Relaxed structures from a DFT study of interstitial B in HfO2 (P21/c)

They can include metastable forms and reference structures, such as a clean host or a free molecule. Learned potentials proposed many of the starting structures, and made any amorphous part.

A periodic cell (BHf48O96, charge +1), relaxed in HSE06:
145
Lattice="-4.2489 10.3633 -5.2169 4.2489 10.3633 5.2169 11.0918 -5.1816 -5.2374" pbc="T T T"
Hf 7.452 5.39 -8.84
O 6.07 6.561 -7.908
O 6.625 3.863 -7.7
O 6.654 9.036 -7.728
O 8.439 6.073 -7.085
O 8.496 11.229 -7.059
O 8.48 0.869 -7.039
O 3.344 6.023 -7.029
Hf 5.092 10.152 -6.752
Hf 5.023 4.955 -6.696
Hf 7.298 2.365 -6.299
Hf 2.207 7.575 -6.343
Hf 7.292 7.579 -6.281
O -1.114 8.437 -6.173
O 9.017 3.484 -6.084
O 3.951 8.617 -6.054
O 9.033 -1.711 -6.047
O 3.888 3.451 -6.01
O 9.015 8.653 -6.015
O 10.849 1.256 -5.367
O 10.844 6.437 -5.353
O 0.753 11.734 -5.355
O 10.891 -3.893 -5.295
O 5.731 1.253 -5.335
O 0.634 6.438 -5.337
O 5.742 6.425 -5.317
O 5.748 11.617 -5.347
O 10.851 11.605 -5.342
O 6.205 3.912 -5.098
O 1.241 9.064 -5.135
O 6.224 9.103 -5.103
B -1.242 10.483 -4.511
O -1.975 11.7 -4.468
O 8.047 1.731 -4.437
O 2.955 6.875 -4.437
O 8.06 6.892 -4.429
O 2.981 12.082 -4.414
O 8.043 12.069 -4.44
Hf 9.763 2.806 -4.155
Hf -0.401 7.962 -4.233
Hf 9.734 13.138 -4.158
Hf 9.729 -2.323 -4.149
Hf 4.647 2.786 -4.118
Hf 4.647 7.979 -4.136
Hf 9.766 8.002 -4.138
Hf -0.352 13.228 -4.14
Hf 4.674 13.172 -4.138
Hf 6.845 0.216 -3.696
Hf 11.995 0.21 -3.717
Hf 1.775 5.397 -3.71
Hf 6.87 5.393 -3.693
Hf 11.992 5.394 -3.699
Hf 1.767 10.581 -3.731
Hf 6.864 10.572 -3.695
Hf 11.992 10.59 -3.714
Hf 6.873 15.761 -3.716
O -1.726 9.598 -3.537
O 8.594 -0.834 -3.436
O 3.466 4.285 -3.386
O 8.596 4.311 -3.431
O 3.466 9.478 -3.415
O 8.585 9.488 -3.412
O 3.496 14.686 -3.425
O 8.617 14.69 -3.43
O 10.433 1.34 -2.752
O 0.206 6.521 -2.754
O 5.319 1.346 -2.723
O 5.298 6.512 -2.717
O 10.434 6.526 -2.738
O 0.161 11.694 -2.745
O 5.303 11.688 -2.723
O 10.423 11.711 -2.729
O 5.301 16.876 -2.733
O 5.816 -1.33 -2.517
O 0.677 3.832 -2.504
O 5.786 3.863 -2.492
O 10.905 3.85 -2.522
O 0.566 9.044 -2.533
O 5.78 9.027 -2.498
O 10.906 9.042 -2.517
O 0.686 14.201 -2.513
O 5.799 14.202 -2.51
O 2.488 0.896 -1.824
O 7.642 0.88 -1.827
O 2.494 6.054 -1.813
O 7.622 6.06 -1.812
O 12.737 6.053 -1.812
O 2.47 11.213 -1.82
O 7.619 11.241 -1.82
O 2.458 16.332 -1.772
Hf -0.896 4.979 -1.54
Hf 4.214 4.976 -1.525
Hf 9.348 4.982 -1.536
Hf 4.207 10.143 -1.529
Hf 9.329 10.146 -1.53
Hf -0.898 10.193 -1.473
Hf -0.892 15.317 -1.522
Hf 4.23 15.323 -1.538
Hf 4.192 -0.194 -1.419
Hf 1.304 2.392 -1.137
Hf 6.501 2.393 -1.125
Hf 11.551 2.372 -1.117
Hf 1.311 7.562 -1.106
Hf 6.443 7.564 -1.087
Hf 11.547 7.566 -1.1
Hf 1.344 12.74 -1.085
Hf 6.425 12.724 -1.089
Hf 1.332 17.898 -1.099
O 13.274 3.443 -0.832
O 8.196 3.483 -0.803
O 3.017 8.65 -0.806
O 8.154 8.655 -0.797
O 3.064 13.792 -0.823
O 3.019 3.451 -0.747
O 9.993 6.443 -0.126
O 4.869 6.453 -0.119
O 4.859 11.614 -0.113
O 0.266 3.907 0.115
O 10.501 3.926 0.093
O 5.368 3.97 0.111
O 0.232 9.117 0.105
O 5.338 9.104 0.107
O 10.473 9.109 0.094
O 0.248 14.283 0.107
O 5.35 14.291 0.103
O 0.213 19.482 0.128
O 2.07 6.884 0.781
O 7.178 6.927 0.817
O 12.296 6.916 0.79
O 2.062 12.086 0.803
O 7.171 12.079 0.795
O 2.058 17.327 0.833
Hf 3.784 7.979 1.076
Hf 8.899 8.019 1.105
Hf 3.788 13.162 1.072
Hf 6.037 5.419 1.523
Hf 6.024 10.563 1.521
O 2.583 4.219 1.821
O 2.612 9.488 1.817
O 7.732 9.516 1.813
O 2.627 14.696 1.782
O 4.435 6.504 2.489
O 4.426 11.698 2.51
O 4.92 9.021 2.732
Hf 3.352 10.138 3.692

A periodic cell (BHf48O96, charge +2, net moment 1 μB), relaxed in HSE06:
145
Lattice="-4.2489 10.3633 -5.2169 4.2489 10.3633 5.2169 11.0918 -5.1816 -5.2374" pbc="T T T"
Hf 7.488 5.366 -8.871
O 6.093 6.542 -7.928
O 6.633 3.851 -7.716
O 6.655 9.03 -7.728
O 8.436 6.04 -7.067
O 8.472 0.86 -7.023
O 3.346 6.032 -7.029
O 8.491 11.223 -7.048
Hf 5.094 10.15 -6.753
Hf 5.034 4.957 -6.712
Hf 7.278 2.356 -6.303
Hf 2.208 7.575 -6.339
Hf 7.3 7.563 -6.3
O 9.008 3.448 -6.061
O 9.036 -1.724 -6.046
O 3.891 3.447 -6.026
O -1.18 8.593 -6.043
O 3.927 8.64 -6.042
O 9.021 8.647 -6.029
O 10.847 1.251 -5.35
O 10.88 6.453 -5.415
O 10.89 -3.909 -5.306
O 5.722 1.249 -5.347
O 5.736 6.433 -5.327
O 0.624 6.462 -5.334
O 5.735 11.618 -5.341
O 10.857 11.61 -5.345
O 6.204 3.914 -5.115
O 1.178 9.085 -5.139
O 6.22 9.1 -5.105
O -1.995 11.793 -4.459
O 8.034 1.727 -4.431
O 2.943 6.898 -4.439
O 8.067 6.885 -4.444
O 2.964 12.088 -4.444
O 8.032 12.069 -4.434
Hf -0.411 7.942 -4.181
Hf 9.728 13.132 -4.156
Hf -0.378 13.304 -4.21
Hf 9.736 -2.338 -4.148
Hf 4.641 2.791 -4.138
Hf 9.754 2.79 -4.131
Hf 4.653 7.982 -4.144
Hf 9.755 8.003 -4.147
Hf 4.668 13.181 -4.144
B -1.053 10.789 -4.042
Hf 1.801 10.572 -3.786
Hf 6.856 0.212 -3.713
Hf 11.984 0.215 -3.715
Hf 1.784 5.405 -3.707
Hf 6.874 5.393 -3.707
Hf 11.997 5.389 -3.696
Hf 6.849 10.575 -3.696
Hf 11.991 10.591 -3.696
Hf 6.881 15.761 -3.722
O -1.673 9.62 -3.494
O 8.595 -0.847 -3.433
O 3.475 4.302 -3.404
O 8.593 4.31 -3.434
O 3.457 9.488 -3.416
O 8.568 9.479 -3.417
O 3.48 14.672 -3.398
O 8.614 14.689 -3.433
O -0.132 11.439 -3.083
O 5.318 1.338 -2.757
O 10.436 6.522 -2.763
O 10.427 1.335 -2.739
O 0.201 6.493 -2.737
O 5.304 6.521 -2.73
O 5.273 11.698 -2.722
O 10.415 11.703 -2.732
O 5.305 16.882 -2.736
O 5.794 -1.323 -2.515
O 0.688 3.83 -2.496
O 10.901 3.849 -2.513
O 5.787 3.863 -2.514
O 0.572 9.01 -2.502
O 5.744 9.044 -2.491
O 10.896 9.039 -2.519
O 0.666 14.081 -2.513
O 5.797 14.21 -2.512
O 2.339 11.251 -1.871
O 2.51 0.9 -1.823
O 7.638 0.88 -1.837
O 12.727 6.04 -1.805
O 2.513 6.08 -1.824
O 7.62 6.073 -1.828
O 7.603 11.239 -1.826
O 2.492 16.387 -1.779
Hf 4.231 5.006 -1.551
Hf 4.212 -0.188 -1.489
Hf -0.898 4.973 -1.526
Hf 9.344 4.988 -1.543
Hf 9.32 10.147 -1.539
Hf 4.175 10.163 -1.528
Hf -0.898 15.321 -1.525
Hf 4.256 15.349 -1.538
Hf -0.918 10.126 -1.419
Hf 6.502 2.397 -1.155
Hf 1.307 2.376 -1.128
Hf 11.546 2.372 -1.108
Hf 1.313 7.554 -1.093
Hf 6.438 7.576 -1.098
Hf 11.552 7.566 -1.108
Hf 6.423 12.728 -1.096
Hf 1.33 17.917 -1.077
Hf 1.41 12.816 -0.978
O 13.269 3.437 -0.829
O 3.012 3.494 -0.777
O 8.185 3.496 -0.805
O 2.996 8.684 -0.792
O 8.144 8.665 -0.794
O 3.087 13.843 -0.77
O 4.972 1.366 -0.202
O 9.99 6.448 -0.135
O 4.87 6.477 -0.127
O 4.833 11.631 -0.119
O 0.269 3.901 0.119
O 10.49 3.928 0.096
O 5.376 4.002 0.089
O 0.217 9.107 0.134
O 5.327 9.123 0.101
O 10.471 9.107 0.089
O 0.248 14.301 0.118
O 5.373 14.307 0.108
O 0.206 19.468 0.126
O 2.071 6.89 0.79
O 7.187 6.917 0.799
O 12.292 6.916 0.788
O 2.091 12.1 0.848
O 7.159 12.078 0.789
O 2.058 17.326 0.853
Hf 3.786 7.978 1.078
Hf 8.909 8.011 1.083
Hf 3.831 13.183 1.113
Hf 6.054 5.437 1.521
Hf 6.015 10.564 1.519
O 2.6 4.27 1.804
O 2.612 9.489 1.82
O 7.721 9.495 1.821
O 2.628 14.694 1.8
O 4.449 6.478 2.488
O 4.443 11.693 2.519
O 4.917 9.01 2.73
Hf 3.343 10.129 3.696

A periodic cell (BHf48O96, charge +3), relaxed in HSE06:
145
Lattice="-4.2489 10.3633 -5.2169 4.2489 10.3633 5.2169 11.0918 -5.1816 -5.2374" pbc="T T T"
Hf 7.631 5.517 -9.142
O 6.245 6.527 -7.987
O 6.643 9.036 -7.73
O 6.967 3.926 -7.579
B 8.315 4.298 -7.194
O 8.464 0.872 -7.029
O 8.429 5.756 -6.955
O 3.394 6.038 -7.018
O 8.461 11.197 -7.03
Hf 5.061 4.963 -6.702
Hf 5.075 10.142 -6.745
Hf 2.201 7.567 -6.303
Hf 7.285 7.577 -6.296
Hf 7.196 2.209 -6.221
O 8.904 3.559 -6.13
O 9.059 8.538 -6.109
O 9.004 -1.694 -6.025
O 3.922 3.443 -6.029
O 3.916 8.637 -6.022
O -1.281 8.753 -5.898
O 10.836 -3.872 -5.424
O 10.825 1.288 -5.354
O 10.855 11.625 -5.355
O 5.69 1.182 -5.298
O 5.745 6.42 -5.345
O 0.601 6.477 -5.324
O 10.91 6.479 -5.323
O 0.635 11.631 -5.325
O 5.731 11.595 -5.339
O 6.202 3.878 -5.096
O 1.094 9.106 -5.107
O 6.244 9.064 -5.135
O 8.025 12.074 -4.45
O 8.058 1.689 -4.431
O 2.934 6.901 -4.421
O 8.055 6.891 -4.445
O -2.157 12.068 -4.418
O 2.945 12.105 -4.416
Hf 9.743 -2.328 -4.159
Hf 9.713 13.097 -4.237
Hf -0.43 13.197 -4.154
Hf 4.62 2.802 -4.105
Hf 9.779 2.786 -4.114
Hf -0.462 7.953 -4.137
Hf 4.65 7.975 -4.131
Hf 9.76 7.99 -4.147
Hf 4.67 13.182 -4.14
Hf 6.841 0.177 -3.66
Hf 11.993 0.207 -3.713
Hf 1.763 5.399 -3.701
Hf 6.88 5.379 -3.699
Hf 12.01 5.426 -3.687
Hf 1.807 10.589 -3.736
Hf 6.841 10.563 -3.704
Hf 11.985 10.575 -3.703
Hf 6.918 15.744 -3.709
O 8.583 9.496 -3.456
O 8.572 -0.876 -3.406
O 3.47 4.309 -3.41
O 8.595 4.291 -3.446
O 3.489 9.501 -3.429
O 3.493 14.678 -3.405
O 8.752 14.674 -3.391
O -1.857 9.381 -3.152
O 5.299 1.337 -2.709
O 10.406 1.346 -2.742
O 0.192 6.517 -2.718
O 5.307 6.509 -2.731
O 10.419 6.529 -2.738
O 0.181 11.693 -2.727
O 5.292 11.701 -2.728
O 10.392 11.755 -2.712
O 5.359 16.872 -2.73
O 5.779 -1.333 -2.488
O 10.899 3.844 -2.533
O 0.674 3.858 -2.511
O 5.788 3.851 -2.497
O 0.663 9.03 -2.529
O 5.782 9.028 -2.514
O 10.884 9.046 -2.51
O 0.687 14.21 -2.508
O 5.825 14.214 -2.517
O 2.503 0.894 -1.818
O 7.611 0.866 -1.806
O 2.503 6.043 -1.808
O 7.624 6.049 -1.833
O 12.726 6.057 -1.827
O 2.457 11.214 -1.798
O 7.604 11.227 -1.837
O 2.545 16.472 -1.827
Hf 4.209 -0.2 -1.517
Hf -0.899 4.974 -1.525
Hf 4.237 4.976 -1.527
Hf 9.34 4.973 -1.539
Hf 9.286 10.108 -1.545
Hf 4.214 10.153 -1.521
Hf -0.601 10.256 -1.475
Hf -0.896 15.321 -1.542
Hf 4.254 15.35 -1.545
Hf 1.345 2.416 -1.139
Hf 6.454 2.389 -1.094
Hf 11.526 2.364 -1.123
Hf 1.351 7.527 -1.086
Hf 6.434 7.548 -1.1
Hf 11.542 7.568 -1.09
Hf 6.435 12.731 -1.099
Hf 1.389 12.806 -1.072
Hf 1.334 17.918 -1.09
O 13.258 3.435 -0.863
O 3.058 3.468 -0.805
O 8.184 3.463 -0.816
O 3.035 8.642 -0.811
O 8.149 8.631 -0.809
O 3.071 13.857 -0.804
O 4.871 6.445 -0.115
O 10.006 6.417 -0.113
O 4.865 11.628 -0.127
O 0.244 3.941 0.101
O 5.369 3.938 0.105
O 10.509 3.913 0.099
O 0.209 9.12 0.096
O 5.349 9.106 0.098
O 10.464 9.074 0.114
O 0.23 14.308 0.109
O 5.373 14.312 0.093
O 0.192 19.5 0.107
O 2.057 6.906 0.802
O 7.196 6.884 0.772
O 12.329 6.88 0.786
O 2.089 12.114 0.813
O 7.175 12.07 0.788
O 2.069 17.254 0.798
Hf 3.796 7.977 1.076
Hf 8.9 7.969 1.083
Hf 3.81 13.181 1.084
Hf 6.026 5.407 1.519
Hf 6.009 10.568 1.513
O 2.619 4.313 1.788
O 2.611 9.499 1.786
O 7.711 9.455 1.838
O 2.608 14.685 1.811
O 4.444 6.501 2.499
O 4.451 11.699 2.475
O 4.916 9.018 2.714
Hf 3.341 10.143 3.648

A periodic cell (BHf48O96, charge -3), relaxed in HSE06:
145
Lattice="-4.2489 10.3633 -5.2169 4.2489 10.3633 5.2169 11.0918 -5.1816 -5.2374" pbc="T T T"
Hf 7.722 5.403 -8.896
O 6.148 6.55 -7.914
O 6.66 9.044 -7.722
O 6.622 3.886 -7.596
O 8.519 0.925 -7.082
O 8.488 11.246 -7.051
O 3.343 6.069 -7.027
O 8.501 6.057 -6.97
Hf 5.08 10.151 -6.755
Hf 5.069 4.962 -6.744
Hf 7.293 2.383 -6.339
Hf 2.177 7.56 -6.309
Hf 7.305 7.554 -6.314
O -1.042 8.504 -6.117
O 8.949 -1.622 -5.994
O 3.883 3.487 -6
O 9.019 3.471 -6.022
O 3.909 8.638 -6.03
O 9.027 8.645 -6.033
O 10.683 -3.706 -5.378
O 5.735 1.27 -5.358
O 10.842 1.288 -5.36
O 10.86 11.532 -5.359
O 0.667 6.4 -5.334
O 5.737 6.441 -5.325
O 10.864 6.431 -5.336
O 0.613 11.612 -5.335
O 5.689 11.617 -5.345
O 6.191 3.921 -5.06
O 1.137 9.109 -5.094
O 6.221 9.11 -5.129
O 8.023 12.056 -4.469
O 8.047 1.721 -4.434
O 2.943 6.893 -4.414
O 8.033 6.916 -4.404
O 2.918 12.087 -4.417
O -2.202 12.175 -4.365
Hf 9.84 13.263 -4.27
Hf 9.761 2.812 -4.152
Hf -0.468 7.975 -4.154
Hf 9.769 -2.356 -4.138
Hf 4.641 2.8 -4.134
Hf 4.656 7.986 -4.148
Hf 9.775 7.984 -4.145
Hf -0.48 13.182 -4.127
Hf 4.647 13.166 -4.148
Hf 6.877 0.224 -3.714
Hf 11.988 0.229 -3.718
Hf 1.757 5.385 -3.692
Hf 6.86 5.398 -3.698
Hf 12.005 5.39 -3.684
Hf 1.747 10.575 -3.696
Hf 6.889 10.595 -3.734
Hf 11.996 10.607 -3.739
Hf 6.887 15.758 -3.7
O 8.576 -0.841 -3.402
O 3.465 4.292 -3.398
O 8.567 4.309 -3.424
O -1.592 9.484 -3.386
O 3.483 9.5 -3.434
O 8.596 9.49 -3.436
O 3.479 14.667 -3.439
O 8.54 14.665 -3.372
O 5.341 1.338 -2.743
O 10.41 1.332 -2.748
O 0.209 6.513 -2.731
O 5.298 6.516 -2.729
O 10.394 6.512 -2.74
O 0.195 11.696 -2.715
O 5.308 11.694 -2.741
O 10.452 11.699 -2.743
O 5.289 16.883 -2.734
O 5.797 -1.328 -2.51
O 0.672 3.825 -2.474
O 5.77 3.849 -2.479
O 10.861 3.85 -2.524
O 0.706 9.029 -2.486
O 5.789 9.017 -2.535
O 10.897 9.025 -2.517
O 0.672 14.196 -2.496
O 5.769 14.208 -2.503
O 2.679 1.041 -1.975
O 7.61 0.874 -1.804
O 7.602 6.04 -1.805
O 2.508 6.062 -1.815
O 12.713 6.095 -1.835
O 2.511 11.232 -1.816
O 7.623 11.241 -1.849
O 2.481 16.319 -1.823
Hf 4.216 -0.218 -1.555
Hf 4.232 10.146 -1.553
Hf 9.349 10.167 -1.563
Hf -0.892 4.958 -1.516
Hf 4.205 4.953 -1.511
Hf 9.329 4.966 -1.537
Hf -0.889 10.14 -1.514
Hf -0.883 15.33 -1.519
Hf 4.208 15.324 -1.53
Hf 1.324 2.274 -1.053
Hf 6.43 2.371 -1.089
Hf 11.553 2.375 -1.09
Hf 1.325 7.56 -1.092
Hf 6.44 7.565 -1.107
Hf 11.559 7.564 -1.097
Hf 1.33 12.73 -1.078
Hf 6.446 12.735 -1.111
Hf 1.338 17.959 -1.143
O 3.022 3.489 -0.779
O 8.141 3.457 -0.822
O 13.098 3.563 -0.822
O 8.164 8.642 -0.837
O 3.047 8.651 -0.822
O 3.06 13.799 -0.802
O 1.177 -0.288 -0.521
O 4.878 6.438 -0.13
O 9.976 6.447 -0.137
O 4.883 11.614 -0.136
O 5.371 9.115 0.029
O 5.352 3.923 0.113
O 10.423 3.935 0.105
O 0.228 3.985 0.12
O 0.245 9.106 0.117
O 10.447 9.131 0.098
O 0.265 14.245 0.122
O 5.357 14.266 0.124
B 0.32 19.493 0.086
O 7.217 12.05 0.711
O 2.182 17.155 0.735
O 2.071 6.9 0.784
O 7.177 6.913 0.795
O 12.258 6.942 0.812
O 2.096 12.05 0.792
Hf 3.799 7.995 1.06
Hf 8.907 7.986 1.064
Hf 3.798 13.16 1.1
Hf 6.008 5.394 1.519
Hf 6.019 10.579 1.491
O 2.62 4.339 1.804
O 2.593 9.454 1.816
O 7.744 9.495 1.77
O 2.601 14.627 1.833
O 4.428 6.5 2.471
O 4.975 8.984 2.536
O 4.488 11.683 2.467
Hf 3.409 10.155 3.725

A periodic cell (BHf48O96, charge -2, net moment 1 μB), relaxed in HSE06:
145
Lattice="-4.2489 10.3633 -5.2169 4.2489 10.3633 5.2169 11.0918 -5.1816 -5.2374" pbc="T T T"
Hf 7.79 5.433 -8.983
O 6.133 6.565 -7.929
O 6.618 3.85 -7.725
O 6.67 9.058 -7.743
O 8.484 0.904 -7.061
O 3.369 6.02 -7.054
O 8.468 6.026 -7.053
O 8.467 11.236 -7.031
Hf 5.094 4.971 -6.765
Hf 5.092 10.146 -6.762
Hf 2.214 7.56 -6.351
Hf 7.312 2.4 -6.312
Hf 7.295 7.55 -6.341
O -1.098 8.398 -6.183
O 3.97 8.599 -6.066
O 9.032 8.627 -6.068
O 9.004 -1.709 -6.049
O 3.915 3.456 -6.027
O 8.997 3.506 -5.979
O 10.807 -3.931 -5.375
O 10.838 1.301 -5.358
O 0.685 6.383 -5.358
O 5.737 1.259 -5.339
O 5.751 6.427 -5.335
O 10.841 6.434 -5.336
O 5.742 11.615 -5.343
O 10.835 11.612 -5.349
O 0.655 11.681 -5.325
O 1.304 9.022 -5.165
O 6.218 3.924 -5.103
O 6.238 9.107 -5.122
O 8.042 1.717 -4.423
O 2.97 6.869 -4.434
O 8.05 6.901 -4.441
O 2.933 12.053 -4.417
O 8.051 12.087 -4.425
O -2.501 12.504 -4.291
Hf 9.777 -2.365 -4.152
Hf 9.757 2.826 -4.15
Hf -0.374 7.934 -4.224
Hf 9.766 7.979 -4.157
Hf 4.664 2.795 -4.127
Hf 4.644 7.996 -4.143
B -1.13 10.111 -4.11
Hf -0.564 13.122 -4.12
Hf 4.626 13.143 -4.145
Hf 9.78 13.184 -4.148
Hf 6.846 0.212 -3.678
Hf 11.984 0.237 -3.719
Hf 1.789 5.383 -3.704
Hf 6.867 5.405 -3.701
Hf 11.978 5.398 -3.717
Hf 1.639 10.532 -3.705
Hf 6.878 10.578 -3.707
Hf 11.99 10.585 -3.726
Hf 6.87 15.76 -3.716
O 8.587 -0.869 -3.427
O 3.493 4.297 -3.406
O 8.581 4.319 -3.4
O 3.461 9.481 -3.425
O 8.592 9.488 -3.427
O 3.479 14.667 -3.441
O 8.584 14.673 -3.445
O -1.836 9.092 -3.296
O 5.303 1.346 -2.705
O 10.419 1.348 -2.736
O 0.232 6.495 -2.729
O 5.306 6.52 -2.722
O 10.41 6.519 -2.736
O 5.314 11.69 -2.731
O 10.421 11.699 -2.741
O 5.301 16.876 -2.744
O 0.249 11.807 -2.637
O 5.779 -1.329 -2.511
O 0.666 3.853 -2.507
O 5.8 3.859 -2.495
O 10.897 3.856 -2.508
O 0.709 9.005 -2.465
O 5.792 9.03 -2.51
O 10.893 9.025 -2.507
O 0.661 14.24 -2.49
O 5.783 14.199 -2.507
O 2.441 0.878 -1.751
O 7.628 0.868 -1.813
O 2.513 6.033 -1.793
O 12.714 6.044 -1.819
O 7.618 6.071 -1.809
O 2.495 11.22 -1.802
O 7.623 11.234 -1.818
O 2.473 16.33 -1.828
Hf -0.893 10.167 -1.563
Hf 4.197 10.153 -1.552
Hf -0.906 4.994 -1.538
Hf 4.23 4.951 -1.512
Hf 9.33 4.971 -1.524
Hf 9.342 10.149 -1.534
Hf -0.897 15.336 -1.529
Hf 4.224 15.319 -1.546
Hf 4.119 -0.233 -1.348
Hf 1.283 2.425 -1.079
Hf 6.438 2.365 -1.083
Hf 11.55 2.382 -1.095
Hf 1.33 7.554 -1.086
Hf 6.435 7.568 -1.082
Hf 11.551 7.558 -1.095
Hf 6.445 12.737 -1.089
Hf 1.336 12.753 -1.08
Hf 1.332 17.877 -1.107
O 3.052 3.421 -0.834
O 8.157 3.463 -0.807
O 13.268 3.463 -0.824
O 3.062 8.628 -0.809
O 8.146 8.665 -0.792
O 3.072 13.807 -0.815
O 4.87 6.441 -0.115
O 9.982 6.442 -0.123
O 4.878 11.616 -0.123
O 5.322 3.921 0.113
O 10.463 3.92 0.099
O 0.171 4.018 0.071
O 0.251 9.113 0.116
O 5.358 9.114 0.11
O 10.456 9.112 0.105
O 0.238 14.285 0.119
O 5.369 14.266 0.114
O 0.254 19.451 0.086
O 2.109 17.159 0.717
O 2.059 6.933 0.816
O 7.168 6.913 0.813
O 12.292 6.915 0.793
O 2.066 12.084 0.809
O 7.184 12.087 0.807
Hf 3.794 8 1.081
Hf 8.875 8.023 1.113
Hf 3.791 13.163 1.082
Hf 5.988 5.37 1.511
Hf 6.011 10.581 1.534
O 2.663 4.42 1.77
O 2.613 9.501 1.798
O 7.713 9.525 1.841
O 2.601 14.654 1.811
O 4.442 6.536 2.496
O 4.419 11.7 2.483
O 4.925 9.032 2.712
Hf 3.358 10.144 3.69

A periodic cell (BHf48O96, charge +3), relaxed in HSE06:
145
Lattice="-4.2489 10.3633 -5.2169 4.2489 10.3633 5.2169 11.0918 -5.1816 -5.2374" pbc="T T T"
Hf 7.439 5.332 -8.888
O 6.098 6.53 -7.935
O 6.637 3.84 -7.726
O 6.661 9.018 -7.738
O 8.462 6.008 -7.104
O 8.467 0.85 -7.02
O 3.339 6.028 -7.023
O 8.484 11.215 -7.043
Hf 5.095 10.141 -6.755
Hf 5.026 4.951 -6.712
Hf 7.271 2.344 -6.302
Hf 2.209 7.569 -6.335
Hf 7.314 7.551 -6.313
O 9.044 -1.734 -6.055
O 9.013 3.428 -6.073
O 9.038 8.624 -6.052
O 3.895 3.434 -6.035
O -1.187 8.632 -6.036
O 3.917 8.638 -6.043
O 10.887 6.435 -5.389
O 0.629 11.654 -5.374
O 10.908 -3.918 -5.311
O 5.72 1.241 -5.345
O 10.846 1.244 -5.347
O 5.738 6.428 -5.337
O 0.617 6.466 -5.332
O 5.724 11.606 -5.339
O 10.865 11.607 -5.344
O 6.207 3.908 -5.126
O 1.112 9.116 -5.124
O 6.226 9.086 -5.12
O 8.075 6.868 -4.464
O 8.03 1.723 -4.429
O 2.931 6.912 -4.437
O -2.005 11.912 -4.391
O 2.924 12.097 -4.439
O 8.019 12.067 -4.431
Hf 9.738 -2.342 -4.157
Hf -0.404 7.912 -4.181
Hf 4.662 7.971 -4.155
Hf 9.715 13.115 -4.164
Hf 4.662 13.175 -4.15
Hf -0.347 13.372 -4.229
Hf 4.642 2.786 -4.145
Hf 9.754 2.771 -4.119
Hf 9.755 7.997 -4.148
Hf 1.824 10.56 -3.764
Hf 6.866 0.204 -3.72
Hf 11.983 0.21 -3.716
Hf 1.788 5.399 -3.71
Hf 6.881 5.38 -3.716
Hf 12 5.391 -3.683
Hf 6.842 10.564 -3.7
Hf 11.989 10.588 -3.696
B -1.205 11.044 -3.721
Hf 6.881 15.754 -3.726
O -1.581 9.739 -3.605
O 8.601 -0.849 -3.44
O 3.487 4.314 -3.426
O 8.603 4.308 -3.449
O 3.464 9.491 -3.43
O 8.569 9.476 -3.431
O 3.486 14.677 -3.407
O 8.625 14.693 -3.44
O -0.135 11.528 -2.994
O 10.432 6.52 -2.753
O 5.312 1.325 -2.75
O 10.422 1.325 -2.734
O 0.208 6.492 -2.732
O 5.311 6.515 -2.742
O 5.262 11.692 -2.726
O 10.41 11.697 -2.731
O 5.309 16.877 -2.737
O 5.795 -1.336 -2.526
O 0.693 3.833 -2.505
O 5.79 3.841 -2.524
O 10.898 3.842 -2.508
O 0.554 9.02 -2.487
O 5.741 9.036 -2.501
O 10.9 9.038 -2.527
O 0.689 14.118 -2.519
O 5.799 14.202 -2.519
O 2.334 11.24 -1.861
O 2.508 0.887 -1.806
O 7.621 0.859 -1.826
O 12.73 6.036 -1.804
O 2.519 6.074 -1.83
O 7.613 6.057 -1.832
O 7.594 11.224 -1.826
O 2.507 16.406 -1.778
Hf 4.227 -0.213 -1.572
Hf 4.247 5.015 -1.575
Hf -0.9 4.973 -1.528
Hf 9.334 4.974 -1.545
Hf 9.318 10.142 -1.547
Hf 4.184 10.16 -1.524
Hf -0.894 15.33 -1.525
Hf 4.261 15.343 -1.547
Hf -0.89 10.091 -1.353
Hf 1.31 2.393 -1.146
Hf 6.475 2.371 -1.142
Hf 11.54 2.367 -1.108
Hf 1.325 7.54 -1.087
Hf 6.443 7.572 -1.106
Hf 11.55 7.564 -1.111
Hf 6.421 12.724 -1.101
Hf 1.333 17.928 -1.081
Hf 1.406 12.822 -0.978
O 13.267 3.429 -0.835
O 3.029 3.501 -0.799
O 8.173 3.461 -0.826
O 8.156 8.644 -0.816
O 3 8.678 -0.802
O 3.087 13.837 -0.783
O 9.99 6.438 -0.135
O 4.874 6.473 -0.129
O 4.832 11.628 -0.119
O 0.277 3.896 0.11
O 10.475 3.921 0.095
O 5.405 4.005 0.066
O 5.331 9.124 0.093
O 10.477 9.102 0.081
O 0.248 14.296 0.114
O 5.372 14.31 0.098
O 0.198 19.456 0.116
O 0.223 9.089 0.156
O 2.071 6.891 0.791
O 7.191 6.922 0.792
O 12.294 6.913 0.787
O 2.087 12.11 0.848
O 7.152 12.085 0.797
O 2.046 17.366 0.872
Hf 3.789 7.976 1.074
Hf 8.921 7.992 1.061
Hf 3.828 13.185 1.105
Hf 6.065 5.449 1.527
Hf 6.004 10.567 1.513
O 2.622 4.306 1.79
O 2.619 9.492 1.814
O 7.727 9.497 1.786
O 2.638 14.711 1.787
O 4.456 6.491 2.492
O 4.444 11.7 2.515
O 4.923 9.016 2.724
Hf 3.341 10.125 3.687
